Relaxed structures from a DFT study of Rh (Fm-3m); in tension along [100]

They can include metastable forms, forms that only their symmetry keeps from distorting, and reference structures, such as a clean host or a free molecule. Many lattices were held, and may come from another functional.

The crystal (Rh), relaxed in r2SCAN with its tensile strain held at 1% and its other strains free:
{"group": "I4/mmm", "cell": {"a": 2.679, "c": 3.838}, "sites": [["Rh", "2a", 0, 0, 0]]}

The crystal (Rh), relaxed in r2SCAN with its tensile strain held at 2.5% and its other strains free:
{"group": "I4/mmm", "cell": {"a": 2.668, "c": 3.895}, "sites": [["Rh", "2a", 0, 0, 0]]}

The crystal (Rh), relaxed in r2SCAN with its tensile strain held at 5% and its other strains free:
{"group": "I4/mmm", "cell": {"a": 2.651, "c": 3.99}, "sites": [["Rh", "2a", 0, 0, 0]]}

The crystal (Rh), relaxed in r2SCAN with its tensile strain held at 7.5% and its other strains free:
{"group": "I4/mmm", "cell": {"a": 2.635, "c": 4.085}, "sites": [["Rh", "2a", 0, 0, 0]]}

The crystal (Rh), relaxed in r2SCAN with its tensile strain held at 10% and its other strains free:
{"group": "I4/mmm", "cell": {"a": 2.621, "c": 4.18}, "sites": [["Rh", "2a", 0, 0, 0]]}

The crystal (Rh), relaxed in r2SCAN with its tensile strain held at 12.5% and its other strains free:
{"group": "I4/mmm", "cell": {"a": 2.606, "c": 4.275}, "sites": [["Rh", "2a", 0, 0, 0]]}

The crystal (Rh), relaxed in r2SCAN with its tensile strain held at 15% and its other strains free:
{"group": "I4/mmm", "cell": {"a": 2.591, "c": 4.37}, "sites": [["Rh", "2a", 0, 0, 0]]}

The crystal (Rh), relaxed in r2SCAN with its tensile strain held at 17.5% and its other strains free:
{"group": "I4/mmm", "cell": {"a": 2.574, "c": 4.465}, "sites": [["Rh", "2a", 0, 0, 0]]}

The crystal (Rh), relaxed in r2SCAN with its tensile strain held at 20% and its other strains free:
{"group": "I4/mmm", "cell": {"a": 2.561, "c": 4.56}, "sites": [["Rh", "2a", 0, 0, 0]]}

The crystal (Rh), relaxed in r2SCAN with its tensile strain held at 22.5% and its other strains free:
{"group": "I4/mmm", "cell": {"a": 2.549, "c": 4.655}, "sites": [["Rh", "2a", 0, 0, 0]]}

The crystal (Rh), relaxed in r2SCAN with its tensile strain held at 25% and its other strains free:
{"group": "I4/mmm", "cell": {"a": 2.538, "c": 4.75}, "sites": [["Rh", "2a", 0, 0, 0]]}

The crystal (Rh), relaxed in r2SCAN with its tensile strain held at 27.5% and its other strains free:
{"group": "I4/mmm", "cell": {"a": 2.529, "c": 4.845}, "sites": [["Rh", "2a", 0, 0, 0]]}

The crystal (Rh), relaxed in r2SCAN with its tensile strain held at 32.5% and its other strains free:
{"group": "I4/mmm", "cell": {"a": 2.511, "c": 5.035}, "sites": [["Rh", "2a", 0, 0, 0]]}

The crystal (Rh), relaxed in r2SCAN with its tensile strain held at 35% and its other strains free:
{"group": "I4/mmm", "cell": {"a": 2.504, "c": 5.13}, "sites": [["Rh", "2a", 0, 0, 0]]}

The crystal (Rh), relaxed in r2SCAN with its tensile strain held at 37.5% and its other strains free:
{"group": "I4/mmm", "cell": {"a": 2.497, "c": 5.225}, "sites": [["Rh", "2a", 0, 0, 0]]}

The crystal (Rh), relaxed in r2SCAN with its tensile strain held at 30% and its other strains free:
{"group": "I4/mmm", "cell": {"a": 2.52, "c": 4.94}, "sites": [["Rh", "2a", 0, 0, 0]]}

The crystal (Rh), relaxed in PBEsol with its tensile strain held at 1% and its other strains free:
{"group": "I4/mmm", "cell": {"a": 2.665, "c": 3.818}, "sites": [["Rh", "2a", 0, 0, 0]]}

The crystal (Rh), relaxed in PBEsol with its tensile strain held at 2.5% and its other strains free:
{"group": "I4/mmm", "cell": {"a": 2.654, "c": 3.875}, "sites": [["Rh", "2a", 0, 0, 0]]}

The crystal (Rh), relaxed in PBEsol with its tensile strain held at 5% and its other strains free:
{"group": "I4/mmm", "cell": {"a": 2.637, "c": 3.969}, "sites": [["Rh", "2a", 0, 0, 0]]}

The crystal (Rh), relaxed in PBEsol with its tensile strain held at 7.5% and its other strains free:
{"group": "I4/mmm", "cell": {"a": 2.622, "c": 4.064}, "sites": [["Rh", "2a", 0, 0, 0]]}

The crystal (Rh), relaxed in PBEsol with its tensile strain held at 10% and its other strains free:
{"group": "I4/mmm", "cell": {"a": 2.607, "c": 4.158}, "sites": [["Rh", "2a", 0, 0, 0]]}

The crystal (Rh), relaxed in PBEsol with its tensile strain held at 12.5% and its other strains free:
{"group": "I4/mmm", "cell": {"a": 2.593, "c": 4.253}, "sites": [["Rh", "2a", 0, 0, 0]]}

The crystal (Rh), relaxed in PBEsol with its tensile strain held at 15% and its other strains free:
{"group": "I4/mmm", "cell": {"a": 2.577, "c": 4.347}, "sites": [["Rh", "2a", 0, 0, 0]]}

The crystal (Rh), relaxed in PBEsol with its tensile strain held at 17.5% and its other strains free:
{"group": "I4/mmm", "cell": {"a": 2.562, "c": 4.442}, "sites": [["Rh", "2a", 0, 0, 0]]}

The crystal (Rh), relaxed in PBEsol with its tensile strain held at 20% and its other strains free:
{"group": "I4/mmm", "cell": {"a": 2.549, "c": 4.536}, "sites": [["Rh", "2a", 0, 0, 0]]}

The crystal (Rh), relaxed in PBEsol with its tensile strain held at 22.5% and its other strains free:
{"group": "I4/mmm", "cell": {"a": 2.537, "c": 4.631}, "sites": [["Rh", "2a", 0, 0, 0]]}

The crystal (Rh), relaxed in PBEsol with its tensile strain held at 25% and its other strains free:
{"group": "I4/mmm", "cell": {"a": 2.527, "c": 4.725}, "sites": [["Rh", "2a", 0, 0, 0]]}

The crystal (Rh), relaxed in PBEsol with its tensile strain held at 27.5% and its other strains free:
{"group": "I4/mmm", "cell": {"a": 2.518, "c": 4.82}, "sites": [["Rh", "2a", 0, 0, 0]]}

The crystal (Rh), relaxed in PBEsol with its tensile strain held at 35% and its other strains free:
{"group": "I4/mmm", "cell": {"a": 2.494, "c": 5.103}, "sites": [["Rh", "2a", 0, 0, 0]]}

The crystal (Rh), relaxed in PBEsol with its tensile strain held at 37.5% and its other strains free:
{"group": "I4/mmm", "cell": {"a": 2.487, "c": 5.198}, "sites": [["Rh", "2a", 0, 0, 0]]}

The crystal (Rh), relaxed in PBEsol with its tensile strain held at 30% and its other strains free:
{"group": "I4/mmm", "cell": {"a": 2.509, "c": 4.914}, "sites": [["Rh", "2a", 0, 0, 0]]}

The crystal (Rh), relaxed in PBEsol with its tensile strain held at 32.5% and its other strains free:
{"group": "I4/mmm", "cell": {"a": 2.501, "c": 5.009}, "sites": [["Rh", "2a", 0, 0, 0]]}

The crystal (Rh), relaxed in RPBE with its tensile strain held at 1% and its other strains free:
{"group": "I4/mmm", "cell": {"a": 2.717, "c": 3.892}, "sites": [["Rh", "2a", 0, 0, 0]]}

The crystal (Rh), relaxed in RPBE with its tensile strain held at 2.5% and its other strains free:
{"group": "I4/mmm", "cell": {"a": 2.706, "c": 3.95}, "sites": [["Rh", "2a", 0, 0, 0]]}

The crystal (Rh), relaxed in RPBE with its tensile strain held at 5% and its other strains free:
{"group": "I4/mmm", "cell": {"a": 2.689, "c": 4.046}, "sites": [["Rh", "2a", 0, 0, 0]]}

The crystal (Rh), relaxed in RPBE with its tensile strain held at 7.5% and its other strains free:
{"group": "I4/mmm", "cell": {"a": 2.674, "c": 4.142}, "sites": [["Rh", "2a", 0, 0, 0]]}

The crystal (Rh), relaxed in RPBE with its tensile strain held at 10% and its other strains free:
{"group": "I4/mmm", "cell": {"a": 2.66, "c": 4.239}, "sites": [["Rh", "2a", 0, 0, 0]]}

The crystal (Rh), relaxed in RPBE with its tensile strain held at 12.5% and its other strains free:
{"group": "I4/mmm", "cell": {"a": 2.646, "c": 4.335}, "sites": [["Rh", "2a", 0, 0, 0]]}

The crystal (Rh), relaxed in RPBE with its tensile strain held at 15% and its other strains free:
{"group": "I4/mmm", "cell": {"a": 2.63, "c": 4.431}, "sites": [["Rh", "2a", 0, 0, 0]]}

The crystal (Rh), relaxed in RPBE with its tensile strain held at 17.5% and its other strains free:
{"group": "I4/mmm", "cell": {"a": 2.615, "c": 4.528}, "sites": [["Rh", "2a", 0, 0, 0]]}

The crystal (Rh), relaxed in RPBE with its tensile strain held at 20% and its other strains free:
{"group": "I4/mmm", "cell": {"a": 2.601, "c": 4.624}, "sites": [["Rh", "2a", 0, 0, 0]]}

The crystal (Rh), relaxed in RPBE with its tensile strain held at 22.5% and its other strains free:
{"group": "I4/mmm", "cell": {"a": 2.59, "c": 4.72}, "sites": [["Rh", "2a", 0, 0, 0]]}

The crystal (Rh), relaxed in RPBE with its tensile strain held at 25% and its other strains free:
{"group": "I4/mmm", "cell": {"a": 2.58, "c": 4.817}, "sites": [["Rh", "2a", 0, 0, 0]]}

The crystal (Rh), relaxed in RPBE with its tensile strain held at 27.5% and its other strains free:
{"group": "I4/mmm", "cell": {"a": 2.571, "c": 4.913}, "sites": [["Rh", "2a", 0, 0, 0]]}

The crystal (Rh), relaxed in RPBE with its tensile strain held at 32.5% and its other strains free:
{"group": "I4/mmm", "cell": {"a": 2.555, "c": 5.106}, "sites": [["Rh", "2a", 0, 0, 0]]}

The crystal (Rh), relaxed in RPBE with its tensile strain held at 35% and its other strains free:
{"group": "I4/mmm", "cell": {"a": 2.547, "c": 5.202}, "sites": [["Rh", "2a", 0, 0, 0]]}

The crystal (Rh), relaxed in RPBE with its tensile strain held at 37.5% and its other strains free:
{"group": "I4/mmm", "cell": {"a": 2.54, "c": 5.298}, "sites": [["Rh", "2a", 0, 0, 0]]}

The crystal (Rh), relaxed in RPBE with its tensile strain held at 30% and its other strains free:
{"group": "I4/mmm", "cell": {"a": 2.562, "c": 5.009}, "sites": [["Rh", "2a", 0, 0, 0]]}
